Relaxed point defects in Ca3GaN3 (P63/m)

Each is one defect in a periodic cell, named by the atoms that it adds and removes. Nearby atoms may have rearranged, and its site needn't be the most stable one. Unless it was free, the lattice is the bulk crystal's, which may come from another functional.

Ga in place of one Ca atom (Ca35Ga13N36, charge +1), loosely relaxed in r2SCAN:
84
Lattice="0 0 -10.1011 0 -12.394 0 -10.7335 -6.197 0" pbc="T T T"
Ga -9.335 -17.071 -8.844
Ca -6.413 -14.565 -8.842
Ga -10.601 -14.509 -8.839
Ga -3.603 -14.471 -8.838
N -8.767 -14.114 -8.844
N -4.668 -12.9 -8.838
Ca -2.263 -12.007 -8.842
Ca -9.466 -11.899 -8.844
Ca -5.685 -10.619 -8.84
N -0.503 -10.128 -8.843
N -7.997 -9.875 -8.836
Ca -10.035 -8.353 -8.84
Ca -2.824 -8.355 -8.842
Ga -7.203 -8.173 -8.837
N -5.317 -8.026 -8.836
N -1.056 -6.806 -8.839
N -8.383 -6.602 -8.842
Ca -5.866 -5.7 -8.841
Ca -2.087 -4.466 -8.841
N -4.389 -3.797 -8.836
N -1.716 -1.926 -8.838
N -9.034 -16.683 -6.749
Ga -7.154 -16.517 -6.428
Ca -8.638 -14.099 -6.372
N -2.742 -8.634 -6.356
N -6.355 -14.815 -6.314
Ca -4.896 -12.825 -6.312
N -9.635 -11.863 -6.296
N -2.483 -11.889 -6.33
N -5.463 -10.476 -6.323
Ga -3.572 -10.338 -6.328
Ca -0.73 -10.25 -6.349
Ca -7.923 -10.181 -6.305
N -9.947 -8.595 -6.315
Ca -5.078 -7.936 -6.315
Ca -8.501 -6.613 -6.345
Ca -1.278 -6.647 -6.314
N -6.105 -5.689 -6.326
N -1.889 -4.32 -6.321
Ga -0.004 -4.124 -6.301
Ca -4.337 -4.031 -6.298
Ca -1.527 -1.764 -6.307
Ca -6.386 -14.587 -3.793
Ga -10.717 -14.494 -3.791
N -8.826 -14.378 -3.785
N -4.666 -12.905 -3.788
Ca -9.4 -11.978 -3.794
Ca -2.265 -11.973 -3.792
Ca -5.658 -10.632 -3.79
N -0.738 -10.04 -3.783
N -7.965 -9.941 -3.787
Ca -2.809 -8.395 -3.792
Ca -9.986 -8.349 -3.79
Ga -7.161 -8.224 -3.788
N -5.266 -8.073 -3.787
N -1.067 -6.75 -3.79
N -8.257 -6.654 -3.786
Ca -5.851 -5.743 -3.794
Ca -2.072 -4.467 -3.791
N -4.38 -3.79 -3.786
Ga -3.582 -2.069 -3.786
N -1.695 -1.913 -3.786
Ca -9.194 -16.839 -3.726
N -6.354 -14.818 -1.267
Ca -4.899 -12.825 -1.258
N -9.637 -11.864 -1.287
N -5.468 -10.476 -1.258
Ga -3.578 -10.339 -1.253
Ca -7.923 -10.183 -1.27
N -9.946 -8.597 -1.267
Ca -5.077 -7.934 -1.258
Ca -1.279 -6.646 -1.258
N -1.89 -4.32 -1.261
Ga -0.005 -4.124 -1.281
Ca -4.335 -4.033 -1.274
Ca -1.525 -1.763 -1.266
Ga -7.15 -16.52 -1.156
Ca -8.635 -14.094 -1.208
N -2.491 -11.891 -1.25
Ca -0.748 -10.248 -1.219
N -2.746 -8.635 -1.228
Ca -8.495 -6.626 -1.22
N -6.102 -5.691 -1.249
N -9.042 -16.692 -0.891

Ga in place of one Ca atom (Ca35Ga13N36, charge -1), loosely relaxed in r2SCAN:
84
Lattice="0 0 -10.1011 0 -12.394 0 -10.7335 -6.197 0" pbc="T T T"
Ga -8.951 -16.387 -9.15
N -8.857 -14.184 -8.907
N -0.356 -10.08 -8.858
N -8.25 -6.893 -8.854
Ca -6.435 -14.603 -8.84
Ga -10.731 -14.424 -8.84
N -4.637 -12.9 -8.845
Ca -2.196 -12.002 -8.846
Ca -9.441 -11.932 -8.848
Ca -5.616 -10.689 -8.848
N -7.919 -10.099 -8.842
Ca -9.975 -8.429 -8.845
Ga -7.133 -8.371 -8.845
Ca -2.897 -8.306 -8.846
N -5.254 -8.133 -8.848
N -1.126 -6.717 -8.838
Ca -6.051 -5.728 -8.842
Ca -2.096 -4.451 -8.846
N -4.376 -3.792 -8.848
Ga -3.591 -2.075 -8.846
N -1.692 -1.92 -8.843
Ga -7.233 -16.502 -6.457
Ca -0.653 -10.253 -6.355
N -2.751 -8.61 -6.374
Ca -8.548 -6.553 -6.395
N -6.364 -14.786 -6.339
Ca -8.668 -14.141 -6.271
Ca -4.89 -12.831 -6.328
N -9.668 -11.884 -6.312
N -2.453 -11.883 -6.344
N -5.44 -10.492 -6.312
Ga -3.544 -10.329 -6.338
Ca -7.915 -10.224 -6.32
N -9.945 -8.616 -6.315
Ca -5.102 -7.929 -6.33
Ca -1.32 -6.627 -6.309
N -6.131 -5.682 -6.345
N -1.908 -4.297 -6.319
Ga -0.015 -4.132 -6.313
Ca -4.399 -4.037 -6.337
Ca -1.519 -1.765 -6.316
N -9.071 -16.618 -6.061
Ca -6.403 -14.581 -3.813
Ga -3.585 -14.458 -3.797
N -8.858 -14.232 -3.762
N -4.659 -12.899 -3.8
Ca -2.253 -11.957 -3.801
Ca -9.45 -11.933 -3.8
Ca -5.653 -10.642 -3.805
N -7.957 -9.978 -3.797
N -0.83 -9.966 -3.761
Ca -9.969 -8.356 -3.795
Ca -2.82 -8.377 -3.796
Ga -7.167 -8.25 -3.784
Ga -0.009 -8.258 -3.782
N -5.27 -8.083 -3.798
N -8.26 -6.707 -3.75
N -1.113 -6.707 -3.793
Ca -5.907 -5.747 -3.815
Ca -2.103 -4.452 -3.807
N -4.398 -3.778 -3.8
N -1.694 -1.903 -3.789
Ca -9.23 -16.832 -3.727
N -6.347 -14.78 -1.288
Ca -8.64 -14.065 -1.31
Ca -4.89 -12.833 -1.264
N -9.673 -11.86 -1.286
N -5.461 -10.496 -1.291
Ga -3.574 -10.328 -1.255
Ca -7.919 -10.211 -1.265
N -9.949 -8.604 -1.271
Ca -5.109 -7.926 -1.259
Ca -1.311 -6.627 -1.272
N -6.117 -5.678 -1.276
N -1.909 -4.299 -1.28
Ga -0.021 -4.116 -1.281
Ca -4.365 -4.037 -1.265
Ca -1.522 -1.757 -1.267
N -9.093 -16.589 -1.226
N -2.475 -11.877 -1.247
Ca -0.729 -10.22 -1.228
N -2.769 -8.61 -1.221
Ca -8.522 -6.584 -1.174
Ga -7.165 -16.491 -1.123
